Relaxed surfaces of La4BiS3 (I4/mmm)

Miller indices refer to the conventional cell with roughly a = 6.0 Å, c = 12.0 Å. A slab's termination, or an adsorbate's site, needn't be the most stable one. Unless it was free, the lattice is the bulk crystal's, which may come from another functional.

A (001) slab (3 Bi, 12 La and 9 S atoms), relaxed in r2SCAN+rVV10 with the first 8 atoms held:
24
Lattice="6.1099 0 0 0 6.1099 0 0 0 30.9237" pbc="T T F"
S 0 0 13.872
La 3.055 0 13.872
La 0 3.055 13.872
Bi 3.055 3.055 13.872
La 0 0 16.744
S 3.055 0 16.898
S 0 3.055 16.898
La 3.055 3.055 17.052
Bi 0 0 7.251
S 3.055 3.055 7.886
La 3.055 0 8.047
La 0 3.055 8.047
La 3.055 3.055 10.742
La 0 0 10.9
S 3.055 0 10.902
S 0 3.055 10.902
Bi 0 0 19.881
La 3.055 0 19.936
La 0 3.055 19.936
S 3.055 3.055 19.931
La 3.055 3.055 22.709
La 0 0 22.946
S 3.055 0 22.998
S 0 3.055 22.998

A (301) slab (12 Bi, 48 La and 36 S atoms), relaxed in r2SCAN+rVV10:
96
Lattice="6.1099 0 0 0 36.8222 0 0 0 27.6904" pbc="T T F"
S 3.055 0.793 7.818
La 0 0.991 7.833
Bi 3.055 6.749 8.134
Bi 0 25.052 8.195
S 0 3.645 8.433
S 3.055 22.121 8.499
La 3.055 3.546 8.585
La 0 21.937 8.581
La 0 6.569 9.034
La 3.055 24.957 9.047
S 0 9.563 9.509
S 3.055 27.958 9.489
La 3.055 9.579 9.648
La 0 27.954 9.658
La 0 12.461 9.927
S 3.055 12.462 9.884
S 0 30.825 9.87
La 3.055 30.853 9.905
Bi 3.055 18.413 10.195
S 0 15.315 10.538
S 3.055 33.729 10.476
La 3.055 15.243 10.689
La 0 33.561 10.715
Bi 0 36.757 10.7
La 3.055 36.73 10.801
La 0 18.247 11.105
S 3.055 2.977 11.328
S 0 21.377 11.301
La 3.055 21.464 11.337
La 0 3.133 11.38
La 3.055 6.032 11.653
La 0 24.439 11.688
S 0 5.988 11.816
S 3.055 24.356 11.811
La 0 8.803 12.404
S 3.055 8.962 12.39
La 3.055 27.19 12.396
S 0 27.369 12.399
Bi 0 11.946 12.924
Bi 3.055 30.342 12.893
La 3.055 11.918 13.006
La 0 30.325 12.992
S 3.055 14.91 13.47
La 0 15.076 13.519
S 0 33.311 13.484
La 3.055 33.471 13.502
S 3.055 36.316 13.738
La 3.055 17.941 13.753
La 0 36.278 13.938
S 0 17.904 13.952
La 3.055 2.322 14.171
S 0 2.487 14.221
La 0 20.748 14.189
S 3.055 20.908 14.206
La 0 5.48 14.684
La 3.055 23.895 14.699
Bi 3.055 5.452 14.766
Bi 0 23.877 14.798
S 0 8.435 15.3
La 3.055 8.594 15.286
S 3.055 26.85 15.291
La 0 27.03 15.294
S 3.055 11.409 15.874
S 0 29.863 15.88
La 0 11.365 16.038
La 3.055 29.78 16.003
La 3.055 14.264 16.311
S 0 14.42 16.363
La 0 32.756 16.353
S 3.055 32.842 16.39
La 3.055 35.972 16.586
La 0 17.49 16.889
La 0 2.154 17.002
Bi 3.055 17.462 16.99
La 3.055 20.658 16.975
S 3.055 2.082 17.152
S 0 20.491 17.214
Bi 0 35.807 17.495
S 0 4.936 17.806
La 3.055 4.936 17.763
La 0 23.367 17.785
S 3.055 23.394 17.82
La 0 7.818 18.042
La 3.055 26.265 18.033
S 3.055 7.834 18.182
S 0 26.262 18.201
La 0 29.262 18.643
La 3.055 10.828 18.657
La 0 13.851 19.106
La 3.055 32.282 19.11
S 0 32.098 19.192
S 3.055 13.752 19.258
Bi 3.055 29.168 19.496
Bi 0 10.649 19.556
La 3.055 16.407 19.857
S 0 16.604 19.873

A (301) slab (12 Bi, 48 La and 36 S atoms), relaxed in r2SCAN+rVV10:
96
Lattice="6.1099 0 0 0 36.8222 0 0 0 27.6904" pbc="T T F"
Bi 0 0.04 7.38
La 3.055 0.374 8.06
S 3.055 3.147 8.512
S 0 21.576 8.472
La 0 3.102 8.691
La 3.055 21.663 8.692
S 0 6.015 8.875
La 3.055 6.03 8.904
La 0 24.433 8.914
S 3.055 24.423 8.905
Bi 0 12.035 9.173
Bi 3.055 30.441 9.182
S 3.055 8.908 9.479
S 0 27.327 9.493
La 0 8.818 9.599
La 3.055 27.225 9.605
La 3.055 11.906 10.029
La 0 30.321 10.022
S 3.055 14.93 10.466
S 0 33.27 10.533
La 0 14.955 10.613
La 3.055 33.357 10.591
La 0 36.239 10.675
S 0 17.813 10.845
La 3.055 17.859 10.844
S 3.055 36.265 10.795
La 0 20.669 11.304
S 3.055 20.842 11.346
La 3.055 2.296 11.431
S 0 2.442 11.411
Bi 3.055 5.455 11.887
Bi 0 23.838 11.901
La 3.055 23.835 11.943
La 0 5.453 11.97
S 0 8.447 12.381
S 3.055 26.856 12.387
La 3.055 8.593 12.459
La 0 26.993 12.456
La 0 11.461 12.69
La 3.055 29.88 12.686
S 3.055 11.433 12.823
S 0 29.846 12.824
La 3.055 14.238 13.372
S 0 14.418 13.366
La 0 32.664 13.423
S 3.055 32.825 13.388
Bi 0 35.822 13.821
La 3.055 35.812 13.773
La 0 17.394 13.917
Bi 3.055 17.384 13.87
S 3.055 1.965 14.325
La 0 2.146 14.318
S 0 20.38 14.302
La 3.055 20.542 14.267
S 0 4.95 14.867
S 3.055 23.36 14.866
La 3.055 4.922 15
La 0 23.326 15.004
La 0 7.791 15.232
La 3.055 26.213 15.234
S 3.055 7.937 15.309
S 0 26.35 15.303
La 3.055 10.93 15.72
La 0 29.371 15.748
Bi 0 10.929 15.804
Bi 3.055 29.368 15.789
S 3.055 13.942 16.279
La 0 14.087 16.259
S 0 32.364 16.344
La 3.055 32.536 16.386
La 0 35.347 16.846
S 3.055 35.393 16.846
S 0 16.941 16.896
La 3.055 16.967 17.016
La 3.055 1.428 17.077
La 0 19.849 17.1
S 0 1.453 17.224
S 3.055 19.936 17.158
La 0 4.478 17.661
La 3.055 22.885 17.668
La 3.055 7.566 18.091
La 0 25.98 18.085
S 0 7.476 18.212
S 3.055 25.878 18.198
Bi 3.055 4.348 18.518
Bi 0 22.765 18.509
La 0 10.353 18.787
S 3.055 10.368 18.816
S 0 28.782 18.785
La 3.055 28.772 18.776
La 3.055 13.281 18.999
La 0 31.542 18.998
S 0 13.236 19.178
S 3.055 31.63 19.218
La 0 16.01 19.63
Bi 3.055 16.343 20.311

A (301) slab (6 Bi, 24 La and 18 S atoms), relaxed in r2SCAN+rVV10 with the first 20 atoms held:
48
Lattice="6.1099 0 0 -3.055 18.4111 0 0 0 27.1883" pbc="T T F"
La 3.055 2.325 11.309
S 0 2.477 11.335
La 0 5.461 11.837
Bi 3.055 5.461 11.837
S 0 8.445 12.339
La 3.055 8.597 12.364
La 0 11.429 12.841
S 3.055 11.429 12.841
La 3.055 14.262 13.318
S 0 14.413 13.343
La 0 17.397 13.845
Bi 3.055 17.397 13.845
S 3.055 1.97 14.347
La 0 2.122 14.373
S 0 4.954 14.849
La 3.055 4.954 14.849
La 0 7.787 15.326
S 3.055 7.938 15.352
Bi 0 10.922 15.854
La 3.055 10.922 15.854
Bi 3.055 18.393 7.38
La 3.055 0.347 8.043
S 3.055 3.135 8.419
La 0 3.088 8.602
S 0 6.007 8.79
La 3.055 6.017 8.834
Bi 0 12.013 9.248
S 3.055 8.905 9.434
La 0 8.802 9.558
La 3.055 11.908 10.036
S 3.055 14.871 10.475
La 0 14.961 10.564
La 3.055 17.854 10.682
S 0 17.863 10.809
S 3.055 13.937 16.314
La 0 14.104 16.369
La 3.055 16.905 16.865
S 0 16.956 16.879
La 3.055 1.41 17.092
S 0 1.438 17.239
La 0 4.477 17.649
La 3.055 7.55 18.129
S 0 7.439 18.256
Bi 3.055 4.336 18.469
La 0 10.346 18.841
S 3.055 10.354 18.866
La 3.055 13.127 18.985
S 0 13.219 19.217

A (105) slab (10 Bi, 40 La and 30 S atoms), relaxed in r2SCAN+rVV10:
80
Lattice="6.1099 0 0 0 32.86 0 0 0 26.8929" pbc="T T F"
Bi 0 0.295 7.432
La 3.055 32.642 8.079
S 3.055 6.495 8.57
S 0 22.86 8.575
La 0 6.531 8.846
La 3.055 22.896 8.878
S 0 13.588 9.025
S 3.055 29.999 8.99
La 3.055 13.718 9.148
La 0 30.208 9.109
Bi 3.055 10.674 9.441
Bi 0 27.065 9.423
La 3.055 3.777 9.474
La 0 20.171 9.546
S 0 3.902 9.639
S 3.055 20.192 9.583
La 0 10.91 10.31
La 3.055 27.329 10.287
S 3.055 1.025 10.646
La 0 1.129 10.698
S 0 17.501 10.725
La 3.055 17.58 10.921
S 0 7.951 11.239
La 3.055 8.022 11.163
La 0 24.435 11.161
S 3.055 24.36 11.25
La 0 14.704 11.638
S 3.055 14.704 11.747
La 3.055 31.062 11.694
S 0 31.124 11.765
Bi 3.055 5.102 12.249
Bi 0 21.517 12.264
La 0 5.087 12.438
La 3.055 21.482 12.454
S 0 11.883 12.948
La 3.055 11.878 12.916
La 0 28.304 12.913
S 3.055 28.286 12.955
S 0 2.234 13.393
La 3.055 2.209 13.369
La 0 18.68 13.524
S 3.055 18.655 13.499
S 3.055 9.006 13.945
S 0 25.463 13.938
La 0 9.01 13.977
La 3.055 25.444 13.98
La 0 32.266 14.439
La 3.055 15.801 14.455
Bi 0 15.786 14.644
Bi 3.055 32.232 14.629
S 0 6.185 15.146
S 3.055 22.624 15.128
La 0 22.687 15.199
La 3.055 6.184 15.255
S 0 29.388 15.643
La 0 12.867 15.73
S 3.055 12.938 15.654
La 3.055 29.314 15.732
La 0 3.309 15.972
S 3.055 3.388 16.168
La 3.055 19.76 16.195
S 0 19.863 16.247
La 3.055 9.979 16.583
La 0 26.42 16.606
S 0 0.696 17.31
La 3.055 0.718 17.347
S 3.055 16.986 17.254
La 0 17.112 17.419
Bi 0 10.214 17.452
Bi 3.055 26.684 17.47
La 0 7.17 17.745
La 3.055 23.54 17.784
S 3.055 7.301 17.868
S 0 23.749 17.903
La 3.055 14.358 18.047
La 0 30.852 18.015
S 0 14.393 18.323
S 3.055 30.888 18.317
La 0 21.106 18.814
Bi 3.055 20.593 19.461
